Relaxed crystal structures

Bi2Te3 (C2/m), relaxed in r2SCAN+rVV10:
{"group": "C2/m", "cell": {"a": 15.743, "b": 4.322, "c": 10.221, "beta": 94.42}, "sites": [["Bi", "4i", 0.0225, 0, 0.2891], ["Bi", "4i", 0.2319, 0, 0.6937], ["Te", "4i", 0.1737, 0, 0.1364], ["Te", "4i", 0.3641, 0, 0.5049], ["Te", "4i", 0.4288, 0, 0.1387]]}

Bi2Te3 (P21/m), relaxed in r2SCAN+rVV10:
{"group": "P2_1/m", "cell": {"a": 7.616, "b": 4.366, "c": 11.237, "beta": 101.1}, "sites": [["Bi", "2e", 0.1358, 0.25, 0.143], ["Bi", "2e", 0.2686, 0.25, 0.5067], ["Te", "2e", 0.5312, 0.25, 0.3272], ["Te", "2e", 0.7474, 0.25, 0.0159], ["Te", "2e", 0.963, 0.25, 0.6648]]}
